Relaxed structures: R-3c Ni3C(01-12) on P-3m1 Ag2BaS2(0001)

3 cells of Ni3C(01-12) on 4 of Ag2BaS2(0001), with [2-1-10] along [11-20]; the film is strained by +0.4% and −4.3% in the plane and +2.1% along its normal. The learned potential PET-MAD placed the film on the substrate, for up to three pairs of terminations. DFT then relaxed up to 6 Å on each side of the interface, with the rest of the substrate held and the rest of the film rigid, and the same atoms of each slab alone.

The interface (32 Ag, 16 Ba, 24 C, 72 Ni and 32 S atoms), relaxed in r2SCAN+rVV10:
176
Lattice="4.3526 0 0 0 15.0779 0 0 0 53.76" pbc="T T F"
Ag 2.178 1.256 6.698
Ag 0.002 5.025 6.698
Ag 2.178 8.794 6.698
Ag 0.002 12.564 6.698
S 0.001 2.513 7.171
S 2.178 6.282 7.171
S 0.001 10.052 7.171
S 2.178 13.821 7.171
Ba 0.002 0 9.1
Ba 2.179 3.77 9.1
Ba 0.002 7.539 9.1
Ba 2.179 11.309 9.1
S 2.179 1.255 10.943
S 0.003 5.025 10.943
S 2.179 8.794 10.943
S 0.003 12.564 10.943
Ag 0 2.513 11.827
Ag 2.176 6.283 11.827
Ag 0 10.052 11.827
Ag 2.176 13.821 11.827
Ag 2.176 1.257 13.607
Ag 0 5.026 13.607
Ag 2.176 8.795 13.607
Ag 0 12.565 13.607
S 0 2.513 14.475
S 2.176 6.283 14.475
S 0 10.052 14.475
S 2.176 13.821 14.475
Ba 0 0 16.318
Ba 2.176 3.77 16.318
Ba 0 7.539 16.318
Ba 2.176 11.308 16.318
S 2.176 1.257 18.162
S 0 5.026 18.162
S 2.176 8.795 18.162
S 0 12.565 18.162
Ag 0 2.513 19.03
Ag 2.176 6.283 19.03
Ag 0 10.052 19.03
Ag 2.176 13.821 19.03
Ag 2.176 1.257 20.81
Ag 0 5.026 20.81
Ag 2.176 8.795 20.81
Ag 0 12.565 20.81
S 0 2.513 21.678
S 2.176 6.283 21.678
S 0 10.052 21.678
S 2.176 13.821 21.678
Ba 0 0 23.521
Ba 2.176 3.77 23.521
Ba 0 7.539 23.521
Ba 2.176 11.308 23.521
S 2.176 1.257 25.364
S 0 5.026 25.364
S 2.176 8.795 25.364
S 0 12.565 25.364
Ag 0 2.513 26.233
Ag 2.176 6.283 26.233
Ag 0 10.052 26.233
Ag 2.176 13.821 26.233
Ag 2.176 1.257 28.012
Ag 0 5.026 28.012
Ag 2.176 8.795 28.012
Ag 0 12.565 28.012
S 2.13 13.814 28.834
S 0.093 2.563 28.927
S 2.172 6.282 28.88
S 0.024 10.064 28.886
Ba 4.261 15.064 30.625
Ba 4.341 7.545 30.667
Ba 2.203 11.355 30.692
Ba 2.385 3.856 30.89
S 1.88 1.248 32.402
S 1.956 8.854 32.557
S 0.362 12.643 32.75
S 0.502 5.143 32.895
Ag 3.649 10.39 33.461
Ag 2.774 14.181 33.549
Ag 3.829 2.118 33.603
Ag 3.467 7.133 33.717
Ni 1.566 1.195 34.713
Ni 1.011 8.852 34.711
Ni 1.395 11.391 34.745
Ni 0.851 3.885 34.752
Ni 1.316 6.256 34.825
Ni 0.613 13.664 34.793
Ni 3.731 0.519 35.899
Ni 2.86 3.05 35.941
Ni 3.646 5.526 35.935
Ni 2.883 8.067 36.023
Ni 3.732 10.585 36.023
Ni 2.823 13.088 35.977
C 0.121 8.923 36.337
C 2.193 1.383 36.415
C 0.059 3.903 36.404
C 2.14 6.409 36.449
C 2.138 11.427 36.392
C 0.018 13.953 36.474
Ni 0.713 2.298 37.039
Ni 1.491 4.813 37.133
Ni 0.707 7.343 37.103
Ni 1.516 9.848 37.117
Ni 0.717 12.363 37.146
Ni 1.496 14.877 37.078
Ni 2.935 1.607 38.163
Ni 3.64 4.117 38.164
Ni 2.944 6.633 38.185
Ni 3.666 9.148 38.165
Ni 2.924 11.668 38.172
Ni 3.615 14.188 38.19
Ni 0.712 0.915 39.262
Ni 1.51 3.42 39.281
Ni 0.71 5.937 39.286
Ni 1.514 8.451 39.276
Ni 0.706 10.966 39.29
Ni 1.506 13.481 39.287
C 2.2 1.808 39.873
C 0.016 4.319 39.871
C 2.2 6.837 39.88
C 0.016 9.347 39.873
C 2.202 11.863 39.876
C 0.022 14.382 39.882
Ni 2.893 0.199 40.491
Ni 3.678 2.713 40.492
Ni 2.893 5.225 40.491
Ni 3.678 7.739 40.492
Ni 2.893 10.251 40.491
Ni 3.678 12.765 40.492
Ni 1.444 2.023 41.589
Ni 0.774 4.538 41.589
Ni 1.444 7.049 41.589
Ni 0.774 9.564 41.589
Ni 1.444 12.075 41.589
Ni 0.774 14.59 41.589
Ni 3.679 1.332 42.674
Ni 2.895 3.845 42.673
Ni 3.679 6.358 42.674
Ni 2.895 8.871 42.673
Ni 3.679 11.384 42.674
Ni 2.895 13.897 42.673
C 2.197 2.241 43.289
C 0.024 4.753 43.289
C 2.197 7.267 43.289
C 0.024 9.78 43.289
C 2.197 12.293 43.289
C 0.024 14.806 43.289
Ni 1.51 0.629 43.899
Ni 0.711 3.142 43.897
Ni 1.51 5.655 43.899
Ni 0.711 8.168 43.897
Ni 1.51 10.681 43.899
Ni 0.711 13.194 43.897
Ni 2.928 2.457 44.981
Ni 3.645 4.966 44.981
Ni 2.928 7.483 44.981
Ni 3.645 9.992 44.981
Ni 2.928 12.509 44.981
Ni 3.645 15.018 44.981
Ni 0.714 1.763 46.12
Ni 1.505 4.276 46.12
Ni 0.714 6.789 46.12
Ni 1.505 9.302 46.12
Ni 0.714 11.815 46.12
Ni 1.505 14.328 46.12
C 0.071 0.17 46.755
C 2.152 2.683 46.751
C 0.071 5.196 46.755
C 2.152 7.709 46.751
C 0.071 10.222 46.755
C 2.152 12.735 46.751
Ni 2.858 1.025 47.085
Ni 3.716 3.54 47.088
Ni 2.858 6.051 47.085
Ni 3.716 8.566 47.088
Ni 2.858 11.077 47.085
Ni 3.716 13.592 47.088

The strained slab of R-3c Ni3C(01-12) alone (24 C and 72 Ni atoms), relaxed in r2SCAN+rVV10:
96
Lattice="4.3526 0 0 0 15.0779 0 0 0 25.6" pbc="T T F"
Ni 1.29 1.272 6.699
Ni 0.93 3.785 6.699
Ni 1.291 6.298 6.698
Ni 0.929 8.81 6.698
Ni 1.291 11.323 6.698
Ni 0.928 13.836 6.698
Ni 3.612 0.464 7.641
Ni 2.961 2.977 7.639
Ni 3.613 5.491 7.641
Ni 2.96 8.004 7.641
Ni 3.613 10.517 7.641
Ni 2.959 13.03 7.642
C 2.172 1.417 8.232
C 0.048 3.93 8.232
C 2.172 6.442 8.232
C 0.048 8.956 8.232
C 2.172 11.468 8.232
C 0.048 13.981 8.232
Ni 0.739 2.346 8.945
Ni 1.482 4.858 8.944
Ni 0.738 7.371 8.944
Ni 1.482 9.884 8.944
Ni 0.738 12.397 8.944
Ni 1.482 14.91 8.944
Ni 2.951 1.635 9.975
Ni 3.622 4.148 9.975
Ni 2.951 6.661 9.975
Ni 3.622 9.174 9.975
Ni 2.951 11.687 9.975
Ni 3.622 14.2 9.975
Ni 0.711 0.938 11.096
Ni 1.511 3.451 11.096
Ni 0.711 5.964 11.096
Ni 1.511 8.477 11.096
Ni 0.71 10.99 11.096
Ni 1.511 13.503 11.096
C 2.206 1.835 11.677
C 0.015 4.347 11.677
C 2.206 6.86 11.678
C 0.015 9.373 11.677
C 2.206 11.886 11.678
C 0.015 14.399 11.677
Ni 2.894 0.227 12.295
Ni 3.68 2.74 12.296
Ni 2.894 5.253 12.295
Ni 3.68 7.766 12.296
Ni 2.894 10.279 12.295
Ni 3.68 12.792 12.296
Ni 1.446 2.05 13.393
Ni 0.776 4.565 13.393
Ni 1.446 7.076 13.393
Ni 0.776 9.591 13.393
Ni 1.446 12.102 13.393
Ni 0.776 14.617 13.393
Ni 3.68 1.359 14.478
Ni 2.896 3.872 14.478
Ni 3.68 6.385 14.478
Ni 2.896 8.898 14.478
Ni 3.68 11.411 14.478
Ni 2.896 13.924 14.478
C 2.198 2.268 15.093
C 0.026 4.781 15.093
C 2.198 7.294 15.093
C 0.026 9.807 15.093
C 2.198 12.32 15.093
C 0.026 14.833 15.093
Ni 1.511 0.657 15.703
Ni 0.712 3.17 15.701
Ni 1.511 5.683 15.703
Ni 0.712 8.196 15.701
Ni 1.511 10.709 15.703
Ni 0.712 13.222 15.701
Ni 2.929 2.484 16.785
Ni 3.647 4.993 16.785
Ni 2.929 7.51 16.785
Ni 3.647 10.019 16.785
Ni 2.929 12.536 16.785
Ni 3.647 15.045 16.785
Ni 0.716 1.791 17.925
Ni 1.506 4.303 17.924
Ni 0.716 6.817 17.925
Ni 1.506 9.329 17.924
Ni 0.716 11.843 17.925
Ni 1.506 14.355 17.924
C 0.072 0.197 18.559
C 2.153 2.71 18.555
C 0.072 5.223 18.559
C 2.153 7.736 18.555
C 0.072 10.249 18.559
C 2.153 12.762 18.555
Ni 2.859 1.052 18.889
Ni 3.717 3.567 18.893
Ni 2.859 6.078 18.889
Ni 3.717 8.593 18.893
Ni 2.859 11.104 18.889
Ni 3.717 13.619 18.893

The interface (32 Ag, 16 Ba, 24 C, 72 Ni and 32 S atoms), relaxed in r2SCAN+rVV10:
176
Lattice="4.3526 0 0 0 15.0779 0 0 0 56" pbc="T T F"
Ag 2.178 1.256 7.538
Ag 0.002 5.025 7.538
Ag 2.178 8.794 7.538
Ag 0.002 12.564 7.538
S 0.001 2.513 8.011
S 2.178 6.282 8.011
S 0.001 10.052 8.011
S 2.178 13.821 8.011
Ba 0.002 0 9.94
Ba 2.179 3.77 9.94
Ba 0.002 7.539 9.94
Ba 2.179 11.309 9.94
S 2.179 1.255 11.783
S 0.003 5.025 11.783
S 2.179 8.794 11.783
S 0.003 12.564 11.783
Ag 0 2.513 12.667
Ag 2.176 6.283 12.667
Ag 0 10.052 12.667
Ag 2.176 13.821 12.667
Ag 2.176 1.257 14.447
Ag 0 5.026 14.447
Ag 2.176 8.795 14.447
Ag 0 12.565 14.447
S 0 2.513 15.315
S 2.176 6.283 15.315
S 0 10.052 15.315
S 2.176 13.821 15.315
Ba 0 0 17.159
Ba 2.176 3.77 17.159
Ba 0 7.539 17.159
Ba 2.176 11.308 17.159
S 2.176 1.257 19.002
S 0 5.026 19.002
S 2.176 8.795 19.002
S 0 12.565 19.002
Ag 0 2.513 19.87
Ag 2.176 6.283 19.87
Ag 0 10.052 19.87
Ag 2.176 13.821 19.87
Ag 2.176 1.257 21.65
Ag 0 5.026 21.65
Ag 2.176 8.795 21.65
Ag 0 12.565 21.65
S 0 2.513 22.518
S 2.176 6.283 22.518
S 0 10.052 22.518
S 2.176 13.821 22.518
Ba 0 0 24.361
Ba 2.176 3.77 24.361
Ba 0 7.539 24.361
Ba 2.176 11.308 24.361
S 2.176 1.257 26.205
S 0 5.026 26.205
S 2.176 8.795 26.205
S 0 12.565 26.205
Ag 0 2.513 27.073
Ag 2.176 6.283 27.073
Ag 0 10.052 27.073
Ag 2.176 13.821 27.073
Ag 2.176 1.257 28.853
Ag 0 5.026 28.853
Ag 2.176 8.795 28.853
Ag 0 12.565 28.853
S 2.188 6.274 29.694
S 0.044 10.075 29.75
S 2.164 13.813 29.694
S 4.307 2.536 29.75
Ba 0.023 7.506 31.519
Ba 4.329 15.044 31.52
Ba 2.087 3.829 31.618
Ba 2.263 11.368 31.617
S 2.107 1.258 33.248
S 2.246 8.799 33.245
S 4.177 5.051 33.641
S 0.168 12.589 33.639
Ag 4.237 2.361 34.025
Ag 0.12 9.897 34.032
Ag 1.918 6.557 34.461
Ag 2.405 14.085 34.456
Ni 4.047 5.619 35.933
Ni 0.268 13.158 35.933
Ni 3.874 0.603 36.166
Ni 0.439 8.141 36.171
Ni 0.449 3.09 36.384
Ni 3.863 10.629 36.381
C 3.194 2.248 36.638
C 3.273 7.231 36.551
C 1.119 9.787 36.636
C 1.038 14.771 36.551
C 1.117 4.75 36.696
C 3.195 12.29 36.693
Ni 1.747 1.275 37.217
Ni 1.838 6.338 37.227
Ni 2.565 8.814 37.217
Ni 2.475 13.878 37.225
Ni 2.594 3.857 37.261
Ni 1.719 11.396 37.26
Ni 4.007 7.011 38.325
Ni 0.304 14.55 38.324
Ni 3.97 1.965 38.382
Ni 0.324 4.585 38.392
Ni 0.342 9.506 38.382
Ni 3.987 12.123 38.391
Ni 2.538 0.196 39.442
Ni 1.75 2.709 39.445
Ni 1.774 7.736 39.442
Ni 2.561 10.249 39.445
Ni 2.547 5.233 39.467
Ni 1.764 12.772 39.465
C 3.256 6.844 40.049
C 1.056 14.383 40.048
C 3.233 1.806 40.07
C 1.07 4.314 40.078
C 1.078 9.346 40.069
C 3.241 11.853 40.077
Ni 0.366 0.902 40.685
Ni 3.933 3.418 40.684
Ni 0.371 5.932 40.675
Ni 3.945 8.442 40.685
Ni 0.378 10.957 40.684
Ni 3.94 13.471 40.674
Ni 2.491 1.621 41.772
Ni 1.82 4.132 41.771
Ni 2.491 6.647 41.772
Ni 1.82 9.158 41.771
Ni 2.491 11.673 41.772
Ni 1.82 14.184 41.771
Ni 0.375 2.31 42.871
Ni 3.937 4.822 42.872
Ni 0.375 7.336 42.871
Ni 3.937 9.848 42.872
Ni 0.375 12.362 42.871
Ni 3.937 14.874 42.872
C 3.244 1.404 43.483
C 1.067 3.917 43.483
C 3.244 6.43 43.483
C 1.067 8.943 43.483
C 3.244 11.456 43.483
C 1.067 13.969 43.483
Ni 1.753 0.506 44.07
Ni 2.558 3.019 44.071
Ni 1.753 5.532 44.07
Ni 2.558 8.045 44.071
Ni 1.753 10.558 44.07
Ni 2.558 13.071 44.071
Ni 3.988 1.187 45.182
Ni 0.324 3.701 45.182
Ni 3.988 6.213 45.182
Ni 0.324 8.727 45.182
Ni 3.988 11.239 45.182
Ni 0.324 13.753 45.182
Ni 1.763 1.893 46.224
Ni 2.55 4.405 46.223
Ni 1.763 6.918 46.224
Ni 2.55 9.431 46.223
Ni 1.763 11.944 46.224
Ni 2.55 14.457 46.223
C 3.221 0.976 46.92
C 1.093 3.489 46.92
C 3.221 6.002 46.92
C 1.093 8.515 46.92
C 3.221 11.028 46.92
C 1.093 13.541 46.92
Ni 0.319 0.032 47.519
Ni 3.992 2.545 47.517
Ni 0.319 5.058 47.519
Ni 3.992 7.571 47.517
Ni 0.319 10.084 47.519
Ni 3.992 12.597 47.517
Ni 2.345 0.833 48.465
Ni 1.965 3.347 48.468
Ni 2.345 5.859 48.465
Ni 1.965 8.373 48.468
Ni 2.345 10.885 48.465
Ni 1.965 13.399 48.468

The strained slab of R-3c Ni3C(01-12) alone (24 C and 72 Ni atoms), relaxed in r2SCAN+rVV10:
96
Lattice="4.3526 0 0 0 15.0779 0 0 0 25.6" pbc="T T F"
Ni 3.897 0.572 6.701
Ni 0.412 3.085 6.701
Ni 3.897 5.598 6.701
Ni 0.412 8.111 6.701
Ni 3.897 10.624 6.701
Ni 0.412 13.137 6.701
C 3.202 2.239 7.02
C 1.107 4.752 7.019
C 3.202 7.265 7.019
C 1.107 9.778 7.019
C 3.202 12.291 7.02
C 1.107 14.804 7.019
Ni 1.758 1.321 7.644
Ni 2.551 3.834 7.644
Ni 1.758 6.346 7.644
Ni 2.551 8.859 7.644
Ni 1.758 11.373 7.644
Ni 2.551 13.885 7.644
Ni 3.968 2.011 8.804
Ni 0.341 4.524 8.803
Ni 3.968 7.036 8.803
Ni 0.341 9.549 8.803
Ni 3.968 12.063 8.804
Ni 0.342 14.575 8.803
Ni 2.554 0.185 9.879
Ni 1.755 2.698 9.879
Ni 2.554 5.211 9.879
Ni 1.755 7.724 9.879
Ni 2.554 10.237 9.879
Ni 1.756 12.75 9.879
C 3.241 1.796 10.496
C 1.068 4.309 10.495
C 3.241 6.822 10.496
C 1.068 9.335 10.495
C 3.241 11.848 10.496
C 1.068 14.361 10.495
Ni 0.369 0.888 11.118
Ni 3.94 3.4 11.118
Ni 0.369 5.913 11.118
Ni 3.94 8.426 11.118
Ni 0.369 10.939 11.118
Ni 3.94 13.452 11.118
Ni 2.489 1.593 12.2
Ni 1.819 4.104 12.2
Ni 2.489 6.619 12.2
Ni 1.819 9.13 12.2
Ni 2.489 11.645 12.2
Ni 1.819 14.156 12.2
Ni 0.373 2.282 13.3
Ni 3.935 4.795 13.3
Ni 0.373 7.308 13.3
Ni 3.935 9.82 13.3
Ni 0.373 12.334 13.3
Ni 3.935 14.846 13.3
C 3.243 1.376 13.912
C 1.066 3.889 13.912
C 3.243 6.402 13.912
C 1.066 8.915 13.912
C 3.243 11.428 13.912
C 1.066 13.941 13.912
Ni 1.752 0.478 14.499
Ni 2.557 2.991 14.499
Ni 1.752 5.504 14.499
Ni 2.557 8.017 14.499
Ni 1.752 10.53 14.499
Ni 2.557 13.043 14.499
Ni 3.986 1.159 15.61
Ni 0.322 3.673 15.611
Ni 3.986 6.185 15.61
Ni 0.322 8.699 15.611
Ni 3.986 11.211 15.61
Ni 0.322 13.725 15.611
Ni 1.762 1.865 16.652
Ni 2.548 4.378 16.652
Ni 1.762 6.891 16.652
Ni 2.548 9.403 16.652
Ni 1.762 11.917 16.652
Ni 2.548 14.43 16.652
C 3.22 0.948 17.348
C 1.091 3.461 17.349
C 3.22 5.974 17.348
C 1.091 8.487 17.349
C 3.22 11 17.348
C 1.091 13.513 17.349
Ni 0.318 0.004 17.948
Ni 3.991 2.518 17.945
Ni 0.318 5.03 17.948
Ni 3.991 7.543 17.945
Ni 0.318 10.056 17.948
Ni 3.991 12.569 17.945
Ni 2.344 0.805 18.894
Ni 1.964 3.319 18.897
Ni 2.344 5.831 18.894
Ni 1.964 8.345 18.897
Ni 2.344 10.857 18.894
Ni 1.964 13.371 18.897
